Relaxed structures from a DFT study of HCOOH adsorbed on bare Co(0001)

They can include metastable forms and reference structures, such as a clean host or a free molecule. Learned potentials proposed many of the starting structures, and made any amorphous part.

A slab (1 C, 64 Co, 2 H and 2 O atoms, net moment 115.3 μB), relaxed in r2SCAN+rVV10 with the first 32 atoms held:
69
Lattice="9.8533 0 0 -4.9267 8.5332 0 0 0 23" pbc="T T F"
Co 0 1.422 5
Co 2.463 1.422 5
Co 4.927 1.422 5
Co 7.39 1.422 5
Co -1.232 3.555 5
Co 1.232 3.555 5
Co 3.695 3.555 5
Co 6.158 3.555 5
Co -2.463 5.689 5
Co 0 5.689 5
Co 2.463 5.689 5
Co 4.927 5.689 5
Co -3.695 7.822 5
Co -1.232 7.822 5
Co 1.232 7.822 5
Co 3.695 7.822 5
Co 1.232 0.711 7.001
Co 3.695 0.711 7.001
Co 6.158 0.711 7.001
Co 8.622 0.711 7.001
Co 0 2.844 7.001
Co 2.463 2.844 7.001
Co 4.927 2.844 7.001
Co 7.39 2.844 7.001
Co -1.232 4.978 7.001
Co 1.232 4.978 7.001
Co 3.695 4.978 7.001
Co 6.158 4.978 7.001
Co -2.463 7.111 7.001
Co 0 7.111 7.001
Co 2.463 7.111 7.001
Co 4.927 7.111 7.001
Co 1.192 3.574 9.048
Co -2.503 5.709 9.045
Co 2.422 5.705 9.043
Co 4.883 5.715 9.044
Co -1.275 7.839 9.049
Co -0.056 1.438 9.076
Co 2.418 1.44 9.052
Co 7.352 1.439 9.097
Co 4.893 1.452 9.106
Co -1.277 3.572 9.054
Co 3.666 3.567 9.067
Co 6.11 3.564 9.086
Co -0.038 5.705 9.052
Co -3.736 7.841 9.055
Co 1.191 7.848 9.051
Co 3.648 7.858 9.076
Co 1.191 0.725 10.978
Co 3.64 0.701 10.981
Co 0 2.879 10.969
Co 2.424 2.855 10.972
Co 7.381 2.925 11.022
Co -1.267 5.004 10.973
Co 1.198 4.998 10.981
Co 3.667 5 10.971
Co 6.124 5.02 10.958
Co -2.504 7.126 10.978
Co -0.035 7.12 10.971
Co 2.426 7.092 10.964
Co 4.886 7.13 10.977
Co 6.074 0.674 11.067
Co 8.606 0.71 11.088
Co 4.876 2.887 11.098
O 7.331 1.592 12.53
C 6.072 1.236 12.91
O 5.235 2.359 13.175
H 6.031 0.507 13.72
H 5.747 3.028 13.657

A slab (1 C, 64 Co, 2 H and 2 O atoms, net moment 115.4 μB), relaxed in r2SCAN+rVV10 with the first 32 atoms held:
69
Lattice="9.8533 0 0 -4.9267 8.5332 0 0 0 23" pbc="T T F"
Co 0 1.422 5
Co 2.463 1.422 5
Co 4.927 1.422 5
Co 7.39 1.422 5
Co -1.232 3.555 5
Co 1.232 3.555 5
Co 3.695 3.555 5
Co 6.158 3.555 5
Co -2.463 5.689 5
Co 0 5.689 5
Co 2.463 5.689 5
Co 4.927 5.689 5
Co -3.695 7.822 5
Co -1.232 7.822 5
Co 1.232 7.822 5
Co 3.695 7.822 5
Co 1.232 0.711 7.001
Co 3.695 0.711 7.001
Co 6.158 0.711 7.001
Co 8.622 0.711 7.001
Co 0 2.844 7.001
Co 2.463 2.844 7.001
Co 4.927 2.844 7.001
Co 7.39 2.844 7.001
Co -1.232 4.978 7.001
Co 1.232 4.978 7.001
Co 3.695 4.978 7.001
Co 6.158 4.978 7.001
Co -2.463 7.111 7.001
Co 0 7.111 7.001
Co 2.463 7.111 7.001
Co 4.927 7.111 7.001
Co 2.423 1.45 9.049
Co 4.882 5.709 9.049
Co -3.733 7.844 9.047
Co -0.06 1.436 9.088
Co 4.887 1.446 9.054
Co 7.371 1.433 9.103
Co -1.273 3.585 9.053
Co 1.191 3.577 9.053
Co 3.653 3.579 9.069
Co 6.118 3.577 9.054
Co -2.506 5.715 9.064
Co -0.042 5.713 9.06
Co 2.424 5.713 9.053
Co -1.276 7.846 9.064
Co 1.185 7.843 9.054
Co 3.652 7.866 9.087
Co 1.21 0.732 10.964
Co 3.655 0.731 10.985
Co 6.103 0.727 10.975
Co -0.027 2.876 10.973
Co 2.424 2.861 10.99
Co 4.888 2.866 10.987
Co 7.348 2.883 10.975
Co -1.268 5.003 10.987
Co 1.196 4.997 10.985
Co 3.661 5.003 10.99
Co 6.12 5.002 10.985
Co -2.505 7.134 10.997
Co -0.041 7.129 10.987
Co 2.422 7.117 10.973
Co 4.898 7.118 10.963
Co 8.596 0.725 11.188
H -4.381 8.202 13.06
O 8.346 0.865 13.216
O -4.614 8.33 14.029
C 9.043 0.451 14.135
H 8.752 0.613 15.176

A slab (1 C, 64 Co, 2 H and 2 O atoms, net moment 103.7 μB), relaxed in rev-vdW-DF2 with the first 32 atoms held:
69
Lattice="9.8918 0 0 -4.9459 8.5665 0 0 0 23.0897" pbc="T T F"
Co 0 1.428 5.019
Co 2.473 1.428 5.019
Co 4.946 1.428 5.019
Co 7.419 1.428 5.019
Co -1.237 3.569 5.019
Co 1.237 3.569 5.019
Co 3.709 3.569 5.019
Co 6.182 3.569 5.019
Co -2.473 5.711 5.019
Co 0 5.711 5.019
Co 2.473 5.711 5.019
Co 4.946 5.711 5.019
Co -3.709 7.853 5.019
Co -1.237 7.853 5.019
Co 1.237 7.853 5.019
Co 3.709 7.853 5.019
Co 1.237 0.714 7.028
Co 3.709 0.714 7.028
Co 6.182 0.714 7.028
Co 8.656 0.714 7.028
Co 0 2.855 7.028
Co 2.473 2.855 7.028
Co 4.946 2.855 7.028
Co 7.419 2.855 7.028
Co -1.237 4.997 7.028
Co 1.237 4.997 7.028
Co 3.709 4.997 7.028
Co 6.182 4.997 7.028
Co -2.473 7.139 7.028
Co 0 7.139 7.028
Co 2.473 7.139 7.028
Co 4.946 7.139 7.028
Co 0.01 1.426 9.061
Co 2.5 1.413 9.088
Co 4.939 1.411 9.094
Co 7.428 1.423 9.065
Co -1.226 3.563 9.07
Co 1.245 3.561 9.066
Co 3.719 3.565 9.064
Co 6.192 3.561 9.065
Co -2.461 5.701 9.059
Co 0.008 5.704 9.064
Co 2.483 5.705 9.068
Co 4.955 5.705 9.068
Co -3.702 7.846 9.059
Co 1.248 7.845 9.063
Co 3.719 7.846 9.068
Co -1.225 7.865 9.085
Co 1.224 0.707 10.992
Co 6.212 0.707 10.999
Co 8.667 0.709 11.013
Co 0.008 2.849 11.015
Co 2.47 2.866 11
Co 4.962 2.869 10.998
Co 7.429 2.853 11.011
Co -1.231 4.994 11.012
Co 1.243 4.992 11.012
Co 3.718 4.998 11.012
Co 6.192 4.997 11.014
Co -2.477 7.119 10.988
Co 0.016 7.117 10.997
Co 2.486 7.132 11.013
Co 4.957 7.136 11.019
Co 3.706 0.703 11.16
H -3.09 8.175 13.067
O 3.937 0.805 13.191
O -2.83 8.3 14.044
C 3.251 0.385 14.127
H 3.571 0.54 15.17

A slab (1 C, 64 Co, 2 H and 2 O atoms, net moment 105.8 μB), relaxed in vdW-DF2 with the first 32 atoms held:
69
Lattice="10.2031 0 0 -5.1016 8.8362 0 0 0 23.8165" pbc="T T F"
Co 0 1.472 5.178
Co 2.55 1.472 5.178
Co 5.102 1.472 5.178
Co 7.652 1.472 5.178
Co -1.276 3.681 5.178
Co 1.276 3.681 5.178
Co 3.826 3.681 5.178
Co 6.377 3.681 5.178
Co -2.55 5.891 5.178
Co 0 5.891 5.178
Co 2.55 5.891 5.178
Co 5.102 5.891 5.178
Co -3.826 8.1 5.178
Co -1.276 8.1 5.178
Co 1.276 8.1 5.178
Co 3.826 8.1 5.178
Co 1.276 0.736 7.25
Co 3.826 0.736 7.25
Co 6.377 0.736 7.25
Co 8.928 0.736 7.25
Co 0 2.945 7.25
Co 2.55 2.945 7.25
Co 5.102 2.945 7.25
Co 7.652 2.945 7.25
Co -1.276 5.155 7.25
Co 1.276 5.155 7.25
Co 3.826 5.155 7.25
Co 6.377 5.155 7.25
Co -2.55 7.363 7.25
Co 0 7.363 7.25
Co 2.55 7.363 7.25
Co 5.102 7.363 7.25
Co 0.01 1.47 9.348
Co -2.537 5.88 9.348
Co -3.817 8.091 9.347
Co 2.581 1.456 9.382
Co 5.094 1.454 9.388
Co 7.663 1.467 9.352
Co -1.263 3.675 9.361
Co 1.285 3.673 9.353
Co 3.837 3.677 9.352
Co 6.39 3.673 9.352
Co 0.01 5.883 9.352
Co 2.563 5.883 9.357
Co 5.113 5.884 9.358
Co -1.262 8.114 9.38
Co 1.289 8.091 9.352
Co 3.838 8.092 9.358
Co 1.26 0.729 11.336
Co 6.411 0.729 11.343
Co 2.548 2.958 11.343
Co 5.121 2.962 11.342
Co -2.555 7.341 11.335
Co 0.018 7.34 11.343
Co 8.941 0.731 11.358
Co 0.01 2.937 11.36
Co 7.664 2.942 11.357
Co 1.283 5.149 11.358
Co -1.268 5.152 11.358
Co 3.836 5.155 11.358
Co 6.388 5.153 11.358
Co 2.565 7.356 11.359
Co 5.114 7.36 11.364
Co 3.823 0.727 11.515
H -3.185 8.484 13.623
O 4.014 0.853 13.696
C 3.325 0.473 14.642
O -2.932 8.645 14.576
H 3.616 0.658 15.679

The free adsorbate (1 C, 2 H and 2 O atoms), relaxed in rev-vdW-DF2:
5
pbc="F F F"
O 0.714 -0.673 -0.037
C -0.394 0.083 0.134
O -0.526 1.218 -0.249
H 1.364 -0.124 -0.525
H -1.159 -0.503 0.678

The free adsorbate (1 C, 2 H and 2 O atoms), relaxed in vdW-DF2:
5
pbc="F F F"
O 0.72 -0.677 -0.04
C -0.402 0.087 0.135
O -0.538 1.224 -0.247
H 1.373 -0.133 -0.524
H -1.154 -0.5 0.676
